Relaxed structures from a DFT study of P on O's site in In2O3 (Ia-3)

They can include metastable forms and reference structures, such as a clean host or a free molecule. Learned potentials proposed many of the starting structures, and made any amorphous part.

A periodic cell (In64O95P, charge +2, net moment 1 μB), relaxed in HSE06:
160
Lattice="0 -10.157 -10.157 0 -10.157 10.157 -10.157 0 10.157" pbc="T T T"
In -2.286 -9.974 -7.501
O -1.024 -11.551 -6.628
O -1.407 -8.781 -6.007
In -2.551 -12.351 -5.1
O -1.412 -13.875 -4.136
O -3.657 -8.811 -4.115
O -4.103 -11.579 -3.736
O -1.341 -11.123 -3.74
O -0.949 -6.517 -3.747
In -2.882 -10.162 -2.554
In -2.157 -5.131 -2.591
In -2.207 -15.195 -2.545
In -5.084 -12.688 -2.198
O -3.741 -14.241 -1.419
O -0.975 -13.769 -1.356
O -6.443 -11.13 -1.422
O -1.332 -9.218 -1.436
O -0.894 -3.813 -1.36
O -4.108 -8.743 -1.344
O -1.419 -16.512 -0.976
O -3.67 -11.488 -0.972
O -1.425 -6.447 -0.959
In -5.077 -15.202 0
In -0.001 -15.196 -0.005
In -2.54 -13.015 0
In -7.644 -12.359 -0.021
In -5.099 -10.164 -0.005
In -2.542 -7.995 0
In -5.162 -5.149 0.016
In -2.511 -3.505 0.059
O -3.658 -16.53 0.983
O -1.407 -11.488 0.972
O -6.531 -8.839 0.973
O -3.653 -6.443 0.962
O -0.973 -8.743 1.344
O -0.99 -18.857 1.365
O -1.339 -14.241 1.419
O -4.108 -13.776 1.351
O -6.123 -11.583 1.353
O -8.954 -11.157 1.405
O -3.753 -9.215 1.43
O -6.445 -6.095 1.448
O -4.174 -3.819 1.386
O -1.237 -4.23 1.547
In -5.09 -7.659 2.204
In -2.874 -15.199 2.545
In -7.306 -10.171 2.536
In -2.2 -10.164 2.551
In -2.917 -5.161 2.622
In -5.088 -12.689 2.888
In -10.151 -7.575 2.887
In 0 -7.641 2.888
In -5.079 -2.539 2.868
O -8.832 -9.191 3.63
O -6.423 -4.1 3.648
O -4.095 -16.642 3.743
O -1.346 -16.187 3.668
O -6.412 -14.273 3.662
O -0.978 -11.582 3.739
O -3.747 -11.126 3.706
O -6.077 -8.756 3.738
O -1.341 -6.078 3.682
O -3.751 -0.947 3.673
O -9.151 -13.849 3.784
O -4.139 -6.53 3.754
O -3.66 -13.878 4.129
O -6.511 -11.509 4.116
O -1.426 -8.824 4.12
O -8.734 -6.42 4.107
O -3.666 -3.727 4.099
In -10.139 -10.161 5.049
In -2.546 -17.409 5.092
In -10.151 -15.255 5.1
In -5.072 -15.244 5.073
In -7.604 -13.055 5.091
In -2.537 -12.345 5.096
In -5.107 -10.162 5.088
In -7.622 -7.961 5.073
In -2.535 -7.265 5.081
In -5.097 -5.066 5.08
In -7.619 -2.879 5.074
In -5.096 -0.002 5.094
O -8.74 -11.507 6.023
O -3.697 -8.776 6.003
O -6.512 -6.415 6.041
O -6.491 -16.585 6.051
O -1.417 -13.881 6.062
O -6.053 -13.831 6.406
O -9.178 -8.753 6.402
O -0.984 -6.476 6.423
O -6.055 -3.647 6.417
O -6.42 -19.347 6.5
O -3.736 -16.207 6.51
O -8.81 -14.269 6.51
O -4.081 -11.539 6.544
O -1.339 -11.112 6.505
O -6.422 -9.185 6.509
O -3.736 -6.024 6.488
O -8.816 -4.103 6.501
In -5.077 -17.788 7.276
In -10.15 -12.688 7.261
In 0 -12.703 7.282
In -5.099 -7.571 7.256
In -2.83 -9.989 7.504
In -7.285 -15.259 7.606
In -7.95 -10.166 7.604
In -7.273 -5.067 7.609
In -10.132 -17.706 7.929
In -5.123 -12.74 7.918
In -10.155 -7.658 7.947
O -8.812 -16.188 8.746
O -3.771 -14.268 8.686
O -6.32 -11.136 8.729
O -1.335 -9.054 8.682
O -8.794 -6.097 8.705
O -6.071 -16.677 8.812
O -9.127 -11.582 8.796
O -4.116 -8.668 8.792
O -6.046 -6.475 8.815
O -9.214 -1.402 8.815
O -8.707 -18.941 9.156
O -6.495 -13.899 9.176
O -8.714 -8.836 9.173
O -6.517 -3.729 9.179
O -3.382 -11.152 9.345
In -10.096 -20.173 10.116
In -5.172 -10.005 10.142
In -2.545 -7.872 10.141
In -7.603 -7.274 10.131
In -7.633 -17.428 10.176
In -7.592 -12.353 10.169
In -10.139 -10.164 10.158
In -10.061 -5.173 10.153
P -2.21 -11.325 10.43
O -8.718 -13.885 11.129
O -8.708 -3.765 11.148
O -6.543 -8.78 11.158
O -9.199 -16.639 11.492
O -5.993 -11.547 11.47
O -9.144 -6.542 11.511
O -8.787 -11.132 11.572
O -3.774 -9.101 11.57
O -6.409 -6.035 11.567
In -10.153 -12.687 12.355
In -5.101 -7.56 12.378
In -10.061 -2.644 12.426
In -7.967 -15.227 12.701
In -7.272 -10.159 12.713
In -7.926 -5.125 12.723
O -8.813 -9.195 13.817
O -9.185 -13.809 13.892
O -6.048 -8.728 13.894
O -6.497 -11.503 14.251
O -8.738 -6.434 14.27
In -10.146 -15.224 15.232
In -10.148 -10.162 15.229
In -7.615 -7.967 15.237
O -8.739 -11.504 16.208
O -9.182 -8.727 16.575
In -7.96 -10.161 17.75

A periodic cell (In64O95P, charge +3), relaxed in HSE06:
160
Lattice="0 -10.157 -10.157 0 -10.157 10.157 -10.157 0 10.157" pbc="T T T"
In -2.186 -10.145 -7.624
In -0.022 -7.632 -7.226
O -0.957 -11.58 -6.403
O -1.444 -8.8 -6.053
In -2.599 -12.304 -5.099
In -0.008 -10.105 -5.105
O -1.524 -13.93 -4.116
O -3.67 -8.786 -4.08
O -4.114 -11.546 -3.717
O -1.377 -11.082 -3.711
O -0.986 -6.515 -3.738
In -0.083 -12.678 -3.301
In -2.253 -15.311 -2.619
In -2.902 -10.117 -2.519
In -2.191 -5.085 -2.534
In -0.014 -17.811 -2.229
In -5.066 -12.68 -2.197
In -0.008 -7.644 -2.201
O -3.556 -14.214 -1.391
O -6.422 -11.128 -1.42
O -1.337 -9.204 -1.392
O -0.981 -3.662 -1.355
O -0.513 -13.76 -1.319
O -4.145 -8.684 -1.327
O -1.52 -16.58 -1.032
O -3.671 -11.472 -0.959
O -1.419 -6.426 -0.978
In -5.056 -15.25 -0.003
In -7.602 -12.36 -0.009
In -10.138 -10.148 0.002
In -5.103 -10.139 0.002
In -2.547 -7.949 -0.003
In -2.513 -2.861 0.003
In -2.63 -12.969 0.11
In -5.046 -5.08 0.051
In -0.215 -15.527 0.171
O -3.64 -16.571 0.979
O -1.441 -11.489 0.994
O -6.51 -8.803 0.975
O -3.669 -6.406 0.968
O -1.416 -1.312 0.976
O -0.948 -18.838 1.329
O -1.371 -14.264 1.389
O -4.136 -13.822 1.372
O -6.049 -11.575 1.35
O -8.809 -11.129 1.415
O -3.744 -9.175 1.417
O -1.002 -8.71 1.359
O -1.323 -4.102 1.407
O -4.058 -3.609 1.382
O -6.434 -6.082 1.461
In -0.001 -12.614 2.219
In -5.067 -7.641 2.211
In -7.28 -10.163 2.533
In -2.869 -5.063 2.532
In -2.922 -15.238 2.578
In -2.22 -10.133 2.557
In -7.866 -5.239 2.734
In -5.097 -12.691 2.9
In -5.016 -2.512 2.969
O -3.74 -11.136 3.637
O -1.359 -6.082 3.618
O -1.346 -16.188 3.65
O -6.425 -14.277 3.7
O -9.197 -13.811 3.695
O -8.812 -9.184 3.659
O -6.06 -8.746 3.746
O -4.107 -6.494 3.725
O -6.39 -4.105 3.686
O -3.722 -0.917 3.686
O -4.125 -16.657 3.757
O -0.979 -11.582 3.757
O -3.687 -13.893 4.139
O -6.508 -11.506 4.121
O -1.419 -8.827 4.105
O -3.644 -3.737 4.132
O -8.763 -6.473 4.196
In -7.614 -13.056 5.04
In -5.065 -10.153 5.05
In -2.558 -7.309 5.039
In -0.033 -5.138 4.973
In -5.094 -20.274 5.098
In -2.562 -17.421 5.094
In -5.1 -15.244 5.109
In -0.019 -15.233 5.083
In -2.517 -12.361 5.058
In -7.611 -8.011 5.122
In -5.07 -5.092 5.09
In -7.597 -2.871 5.085
O -1.411 -13.896 6.042
O -3.662 -8.823 6.04
O -6.503 -6.447 6.044
O -6.548 -16.573 6.054
O -8.704 -11.491 6.069
O -8.886 -14.315 6.329
O -4.069 -11.568 6.359
O -9.174 -8.782 6.446
O -0.988 -6.514 6.394
O -6.025 -3.671 6.434
O -6.429 -19.311 6.518
O -3.763 -16.182 6.522
O -1.331 -11.129 6.502
O -6.4 -9.237 6.533
O -3.768 -6.088 6.482
O -8.8 -4.107 6.451
O -6.145 -13.84 6.584
In -5.107 -17.736 7.295
In -5.091 -7.635 7.268
In -7.45 -15.291 7.543
In -7.907 -10.194 7.648
In -2.847 -10.135 7.593
In -7.265 -5.086 7.607
In -4.939 -12.668 7.85
O -3.77 -14.244 8.736
O -1.341 -9.167 8.745
O -8.802 -6.089 8.709
O -6.13 -16.499 8.807
O -8.908 -16.224 8.804
O -6.422 -11.306 8.756
O -4.11 -8.744 8.795
O -6.025 -6.493 8.807
O -9.181 -1.419 8.811
O -9.4 -11.697 8.869
P -9.166 -13.246 9.148
O -8.731 -18.956 9.187
O -3.636 -11.48 9.158
O -8.71 -8.903 9.173
O -6.43 -3.739 9.178
In -5.059 -10.114 10.141
In -7.604 -7.281 10.139
In -10.146 -5.088 10.144
In -7.614 -17.43 10.16
In -2.573 -7.992 10.162
In -6.71 -12.863 10.288
In -10.13 -10.098 10.268
O -9.001 -13.6 10.679
O -6.489 -8.809 11.102
O -8.715 -3.746 11.096
O -9.173 -6.522 11.467
O -9.147 -16.604 11.594
O -5.901 -11.478 11.598
O -3.725 -9.174 11.58
O -6.406 -6.046 11.573
O -8.847 -11.095 11.653
In -10.149 -2.53 12.332
In -5.087 -7.615 12.36
In -7.291 -10.155 12.689
In -7.953 -5.082 12.666
In -10.136 -7.635 13.022
O -9.131 -13.875 13.733
O -8.817 -9.181 13.831
O -6.061 -8.737 13.884
O -8.728 -6.432 14.221
O -6.483 -11.501 14.283
In -10.151 -10.157 15.238
In -7.625 -7.972 15.219
O -8.733 -11.508 16.198
O -9.183 -8.741 16.578
In -10.15 -12.692 17.431
In -7.958 -10.162 17.774

A periodic cell (In64O95P, charge +5), relaxed in HSE06:
160
Lattice="0 -10.157 -10.157 0 -10.157 10.157 -10.157 0 10.157" pbc="T T T"
In -2.243 -10.148 -7.657
In -0.031 -7.636 -7.277
O -0.966 -11.574 -6.432
O -1.462 -8.783 -6.089
In -2.557 -12.341 -5.12
In -0.033 -10.092 -5.137
In 0.001 -15.25 -5.049
In -5.048 -10.14 -5.045
O -3.646 -8.808 -4.101
O -1.492 -13.917 -3.97
O -1.384 -11.058 -3.769
O -0.971 -6.463 -3.776
O -4.123 -11.618 -3.746
In -0.061 -12.646 -3.155
In -2.299 -15.372 -2.611
In -3.003 -10.223 -2.6
In -2.199 -5.077 -2.552
In -5.13 -12.689 -2.205
O -3.611 -14.276 -1.415
O -6.453 -11.122 -1.418
O -4.009 -8.748 -1.344
O -0.987 -3.719 -1.339
O -0.725 -12.366 -1.185
O -1.432 -9.839 -1.208
O -1.421 -16.444 -0.979
O -3.759 -11.547 -0.957
O -1.335 -6.619 -1.026
P -0.709 -10.973 -0.431
In -5.054 -15.247 0.007
In -7.629 -12.35 0.006
In -5.092 -10.16 0.004
In -2.504 -7.994 0.045
In -5.028 -5.134 0
In -0.007 -5.07 0.031
In -2.565 -2.881 0
In -2.747 -13.062 0.073
O -1.537 -11.41 0.856
O -3.626 -16.556 0.981
O -6.463 -8.831 0.961
O -3.602 -6.444 0.968
O -1.466 -1.331 0.951
O -1.051 -18.878 1.319
O -1.348 -14.183 1.273
O -4.159 -13.85 1.4
O -6.052 -11.585 1.362
O -8.837 -11.122 1.404
O -3.668 -9.193 1.422
O -0.838 -8.724 1.39
O -6.398 -6.076 1.415
O -1.332 -4.107 1.423
O -4.1 -3.688 1.351
In -5.061 -7.631 2.189
In 0 -2.529 2.198
In -7.287 -10.17 2.524
In -2.865 -5.087 2.534
In -2.885 -15.216 2.568
In -2.2 -10.086 2.625
In -5.12 -12.687 2.926
In -5.001 -2.579 2.93
O -1.327 -16.158 3.607
O -0.988 -11.576 3.64
O -8.823 -9.191 3.64
O -6.431 -14.271 3.686
O -3.736 -11.128 3.663
O -6.045 -8.752 3.71
O -4.098 -6.511 3.717
O -1.345 -6.024 3.7
O -6.405 -4.106 3.651
O -3.726 -0.951 3.658
O -4.09 -16.624 3.769
O -9.208 -13.791 3.803
O -3.673 -13.877 4.118
O -6.541 -11.494 4.142
O -1.396 -8.801 4.131
O -8.755 -6.432 4.103
O -3.615 -3.762 4.131
In -7.594 -7.942 5.005
In -5.095 -5.103 5.045
In -2.542 -17.412 5.074
In -5.081 -15.224 5.112
In 0 -15.211 5.061
In -7.61 -13.04 5.103
In -2.556 -12.351 5.093
In -5.069 -10.163 5.058
In -2.569 -7.304 5.06
In -7.611 -2.899 5.101
O -1.419 -13.88 6.042
O -6.52 -6.424 6.042
O -6.504 -16.566 6.072
O -3.658 -8.831 6.053
O -8.722 -11.447 6.203
O -4.147 -11.585 6.437
O -9.191 -8.696 6.367
O -0.993 -6.525 6.418
O -6.023 -3.672 6.416
O -6.407 -19.337 6.512
O -3.729 -16.211 6.509
O -6.093 -13.82 6.457
O -1.361 -11.124 6.478
O -6.388 -9.166 6.457
O -3.793 -6.096 6.459
O -8.81 -4.103 6.493
O -8.866 -14.234 6.554
In -5.095 -7.628 7.248
In -5.062 -17.771 7.289
In -0.011 -12.706 7.278
In -7.89 -10.018 7.543
In -7.28 -15.25 7.642
In -2.912 -10.166 7.616
In -7.236 -5.031 7.587
In -9.99 -7.42 7.84
In -10.149 -17.782 7.945
In -5.084 -12.73 7.965
O -3.723 -14.281 8.739
O -1.403 -9.118 8.726
O -6.047 -16.68 8.82
O -8.834 -16.189 8.757
O -4.196 -8.749 8.829
O -5.998 -6.46 8.798
O -8.768 -5.922 8.752
O -9.218 -1.425 8.809
O -6.726 -11.172 8.859
O -8.667 -8.647 9.004
O -8.767 -18.965 9.178
O -6.45 -13.923 9.22
O -3.774 -11.499 9.19
O -6.445 -3.734 9.208
In -7.583 -17.477 10.144
In -0.032 -10.153 10.144
In -2.592 -7.951 10.143
In -7.541 -7.098 10.124
In -5.173 -10.14 10.152
In -10.113 -15.393 10.286
In -7.402 -12.518 10.412
In -9.159 -9.532 10.826
O -8.748 -13.969 11.12
O -6.99 -8.968 11.105
O -8.714 -3.745 11.167
O -9.138 -16.745 11.531
O -9.162 -6.517 11.495
O -5.93 -11.558 11.582
O -3.886 -9.147 11.574
O -6.374 -6.091 11.614
O -8.648 -11.342 11.781
In -10.121 -12.78 12.412
In -5.042 -7.566 12.431
In -7.907 -15.311 12.74
In -7.955 -5.062 12.727
In -7.148 -10.24 12.909
In -10.151 -7.538 13.131
O -8.809 -9.198 13.772
O -9.146 -13.853 13.892
O -6.017 -8.717 13.908
O -8.721 -6.403 14.295
O -6.409 -11.552 14.367
In -10.145 -10.171 15.235
In -7.607 -7.95 15.266
O -8.744 -11.504 16.187
O -9.179 -8.733 16.561
In -7.975 -10.164 17.768

A periodic cell (In64O95P, charge +4, net moment 1 μB), relaxed in HSE06:
160
Lattice="0 -10.157 -10.157 0 -10.157 10.157 -10.157 0 10.157" pbc="T T T"
In -2.184 -10.139 -7.616
In -0.018 -7.637 -7.216
O -0.952 -11.574 -6.401
O -1.444 -8.794 -6.048
In -2.596 -12.301 -5.103
In -0.008 -10.094 -5.108
O -1.524 -13.921 -4.13
O -3.67 -8.775 -4.072
O -4.108 -11.547 -3.711
O -1.372 -11.07 -3.706
O -0.999 -6.509 -3.736
In -0.088 -12.663 -3.312
In -2.237 -15.304 -2.623
In -2.909 -10.114 -2.523
In -2.212 -5.076 -2.532
In -0.013 -17.829 -2.243
In -5.065 -12.684 -2.194
In -0.016 -7.637 -2.21
O -3.554 -14.213 -1.394
O -0.499 -13.873 -1.385
O -6.417 -11.133 -1.42
O -1.326 -9.22 -1.404
O -1.023 -3.664 -1.357
O -4.145 -8.674 -1.322
O -1.535 -16.601 -1.043
O -3.659 -11.467 -0.95
O -1.431 -6.432 -0.979
In -7.606 -12.364 -0.01
In -10.137 -10.152 -0.001
In -5.103 -10.14 0.001
In -2.526 -7.975 -0.001
In -0.008 -5.088 -0.014
In -2.542 -2.849 0.011
In -2.644 -12.978 0.11
In -4.999 -5.123 0.066
In -0.255 -15.611 0.211
O -3.639 -16.557 0.984
O -1.366 -11.523 0.961
O -6.492 -8.781 0.974
O -3.635 -6.437 0.986
O -1.43 -1.308 0.979
O -0.94 -18.833 1.326
O -6.054 -11.566 1.35
O -0.952 -8.769 1.344
O -1.391 -14.281 1.382
O -4.143 -13.813 1.376
O -8.811 -11.129 1.413
O -3.719 -9.193 1.413
O -6.419 -6.035 1.429
O -1.355 -4.091 1.404
O -4.127 -3.64 1.353
In -0.018 -12.681 2.205
In -5.051 -7.647 2.21
In -0.001 -2.527 2.171
In -7.281 -10.159 2.529
In -2.87 -5.07 2.539
In -2.937 -15.233 2.593
In -2.199 -10.145 2.553
In -7.857 -5.239 2.728
In -5.103 -12.686 2.902
In -5.014 -2.526 2.972
O -1.344 -16.183 3.647
O -3.723 -11.139 3.635
O -1.353 -6.089 3.609
O -6.43 -14.274 3.708
O -9.199 -13.812 3.685
O -0.96 -11.593 3.723
O -8.805 -9.18 3.662
O -6.053 -8.743 3.735
O -4.107 -6.493 3.726
O -6.392 -4.1 3.691
O -3.721 -0.917 3.692
O -4.13 -16.642 3.774
O -3.696 -13.885 4.147
O -6.504 -11.497 4.121
O -1.406 -8.83 4.094
O -3.637 -3.737 4.114
O -8.757 -6.463 4.194
In -7.617 -13.045 5.033
In -5.051 -10.148 5.041
In -2.547 -7.308 5.036
In -0.034 -5.135 4.964
In -5.083 -20.271 5.113
In -2.565 -17.413 5.096
In -5.109 -15.225 5.129
In -0.02 -15.237 5.088
In -2.521 -12.359 5.06
In -7.596 -7.995 5.106
In -5.065 -5.088 5.092
In -7.593 -2.872 5.093
O -1.415 -13.896 6.04
O -3.651 -8.818 6.033
O -6.496 -6.439 6.043
O -6.555 -16.561 6.074
O -8.703 -11.472 6.067
O -8.894 -14.294 6.316
O -4.081 -11.563 6.371
O -9.169 -8.757 6.437
O -0.979 -6.511 6.388
O -6.024 -3.669 6.435
O -6.426 -19.304 6.526
O -3.772 -16.169 6.535
O -1.332 -11.133 6.48
O -6.381 -9.219 6.514
O -3.756 -6.079 6.477
O -8.804 -4.11 6.453
O -6.164 -13.813 6.609
In -5.11 -17.723 7.302
In -0.001 -12.698 7.274
In -5.077 -7.619 7.262
In -7.475 -15.28 7.545
In -7.898 -10.156 7.594
In -2.839 -10.131 7.58
In -7.268 -5.089 7.608
In -4.983 -12.629 7.882
O -1.333 -9.181 8.74
O -8.809 -6.106 8.71
O -6.129 -16.439 8.823
O -8.921 -16.262 8.803
O -3.842 -14.225 8.756
O -6.435 -11.239 8.773
O -4.088 -8.723 8.787
O -6.031 -6.5 8.808
O -9.185 -1.433 8.808
O -9.317 -11.861 8.871
P -9.156 -13.437 9.106
O -8.719 -18.975 9.179
O -3.642 -11.464 9.156
O -8.706 -8.953 9.173
O -6.433 -3.743 9.178
In -7.614 -17.433 10.15
In -5 -10.067 10.148
In -7.61 -7.283 10.141
In -10.126 -10.146 10.212
In -2.563 -7.987 10.166
In -5.059 -5.093 10.152
In -7.146 -12.346 10.451
O -9.036 -13.759 10.658
O -6.487 -8.801 11.11
O -8.735 -3.748 11.087
O -8.664 -11.234 11.547
O -9.183 -6.522 11.461
O -9.127 -16.637 11.605
O -5.792 -11.394 11.642
O -3.71 -9.139 11.6
O -6.413 -6.04 11.573
In -5.083 -7.585 12.369
In -7.232 -10.104 12.744
In -7.958 -5.078 12.663
In -10.133 -7.64 13.012
O -9.125 -13.878 13.721
O -8.816 -9.208 13.794
O -6.045 -8.703 13.912
O -8.728 -6.443 14.217
O -6.478 -11.495 14.289
In -10.144 -10.169 15.228
In -7.629 -7.961 15.233
O -8.733 -11.513 16.195
O -9.181 -8.751 16.558
In -7.954 -10.173 17.772

A periodic cell (In64O95P, charge +1), relaxed in HSE06:
160
Lattice="0 -10.157 -10.157 0 -10.157 10.157 -10.157 0 10.157" pbc="T T T"
In -2.32 -10.038 -7.58
In -0.013 -7.592 -7.297
O -0.999 -11.591 -6.564
O -1.437 -8.814 -6.056
In -2.545 -12.35 -5.099
In -0.001 -10.171 -5.129
O -1.41 -13.876 -4.128
O -3.658 -8.811 -4.108
O -0.955 -6.533 -3.76
O -4.102 -11.581 -3.726
O -1.34 -11.122 -3.721
In -2.882 -10.166 -2.55
In -2.155 -5.141 -2.594
In -2.203 -15.193 -2.545
In -5.083 -12.686 -2.198
In -0.001 -7.666 -2.218
O -3.738 -14.233 -1.424
O -0.969 -13.757 -1.351
O -6.421 -11.125 -1.42
O -1.331 -9.226 -1.43
O -0.88 -3.844 -1.385
O -4.106 -8.743 -1.341
O -1.418 -16.484 -0.977
O -3.66 -11.486 -0.965
O -1.423 -6.465 -0.967
In -5.076 -15.193 -0.003
In -2.535 -13.013 0.002
In -7.641 -12.359 -0.017
In -5.093 -10.167 -0.001
In -2.539 -8.001 0.001
In -5.143 -5.147 0.016
In -2.478 -3.432 0.038
O -3.654 -16.482 0.975
O -1.404 -11.485 0.976
O -6.527 -8.84 0.971
O -3.653 -6.457 0.963
O -0.99 -18.803 1.318
O -0.971 -8.745 1.347
O -1.334 -14.234 1.424
O -4.107 -13.756 1.351
O -6.115 -11.583 1.356
O -8.939 -11.169 1.405
O -3.75 -9.22 1.434
O -6.439 -6.099 1.441
O -4.155 -3.818 1.375
O -1.234 -4.245 1.531
In -5.091 -7.66 2.203
In -2.875 -15.192 2.544
In -7.317 -10.176 2.528
In -2.197 -10.166 2.555
In -2.91 -5.158 2.605
In -5.087 -12.684 2.894
In -5.06 -2.536 2.862
O -8.837 -9.192 3.624
O -6.417 -4.101 3.641
O -4.102 -16.629 3.747
O -1.351 -16.194 3.661
O -6.41 -14.273 3.665
O -0.978 -11.583 3.742
O -3.743 -11.122 3.712
O -6.08 -8.759 3.734
O -1.341 -6.081 3.681
O -3.767 -0.952 3.704
O -9.148 -13.854 3.777
O -4.133 -6.533 3.75
O -3.659 -13.872 4.131
O -6.509 -11.508 4.119
O -1.427 -8.825 4.123
O -8.743 -6.43 4.095
O -3.657 -3.734 4.098
In -2.546 -17.432 5.07
In -10.152 -15.251 5.096
In -5.069 -15.238 5.082
In -7.605 -13.055 5.092
In -2.535 -12.343 5.106
In -5.104 -10.158 5.091
In -7.632 -7.966 5.066
In -2.536 -7.271 5.088
In -5.092 -5.067 5.073
In -7.617 -2.882 5.065
In -5.098 -0.003 5.097
O -8.739 -11.508 6.023
O -3.693 -8.787 6.014
O -6.512 -6.419 6.032
O -6.491 -16.582 6.055
O -1.414 -13.891 6.051
O -6.049 -13.826 6.415
O -9.188 -8.763 6.392
O -0.979 -6.473 6.417
O -6.053 -3.649 6.413
O -6.418 -19.347 6.507
O -3.733 -16.213 6.508
O -8.808 -14.269 6.512
O -4.085 -11.545 6.545
O -1.34 -11.121 6.515
O -6.428 -9.184 6.505
O -3.734 -6.023 6.486
O -8.811 -4.115 6.485
In -5.074 -17.787 7.278
In -10.149 -12.682 7.261
In -5.097 -7.572 7.255
In -7.279 -15.256 7.611
In -7.949 -10.171 7.601
In -2.843 -10.012 7.551
In -7.273 -5.069 7.604
In -10.134 -17.707 7.93
In -5.115 -12.731 7.936
O -1.358 -9.002 8.635
O -8.806 -16.196 8.743
O -3.754 -14.257 8.69
O -6.323 -11.13 8.736
O -8.795 -6.104 8.698
O -6.067 -16.678 8.815
O -9.124 -11.582 8.799
O -4.129 -8.64 8.799
O -6.051 -6.466 8.809
O -9.158 -1.436 8.778
O -8.731 -18.968 9.165
O -6.488 -13.9 9.182
O -8.72 -8.838 9.163
O -6.514 -3.726 9.176
O -3.395 -11.108 9.403
In -0.007 -10.085 10.064
In -2.548 -7.851 10.146
In -7.603 -7.28 10.125
In -7.642 -17.445 10.173
In -10.153 -15.193 10.152
In -7.583 -12.345 10.172
In -10.135 -10.165 10.159
In -5.139 -10.005 10.167
In -10.065 -5.181 10.151
P -2.172 -11.294 10.536
O -8.713 -13.879 11.124
O -8.707 -3.774 11.144
O -6.567 -8.788 11.157
O -9.187 -16.626 11.49
O -5.998 -11.549 11.482
O -9.144 -6.55 11.508
O -8.79 -11.131 11.575
O -3.821 -9.008 11.593
O -6.415 -6.027 11.562
In -10.148 -12.685 12.356
In -5.118 -7.537 12.384
In -10.073 -2.64 12.418
In -7.962 -15.232 12.694
In -7.273 -10.155 12.715
In -7.931 -5.12 12.72
In -10.156 -7.642 13.047
O -8.82 -9.196 13.818
O -9.183 -13.815 13.885
O -6.059 -8.719 13.904
O -6.502 -11.503 14.251
O -8.736 -6.434 14.269
In -10.148 -15.236 15.222
In -10.152 -10.163 15.238
In -7.617 -7.967 15.241
O -8.739 -11.506 16.191
O -9.176 -8.727 16.574
In -10.151 -12.715 17.434
In -7.956 -10.168 17.754
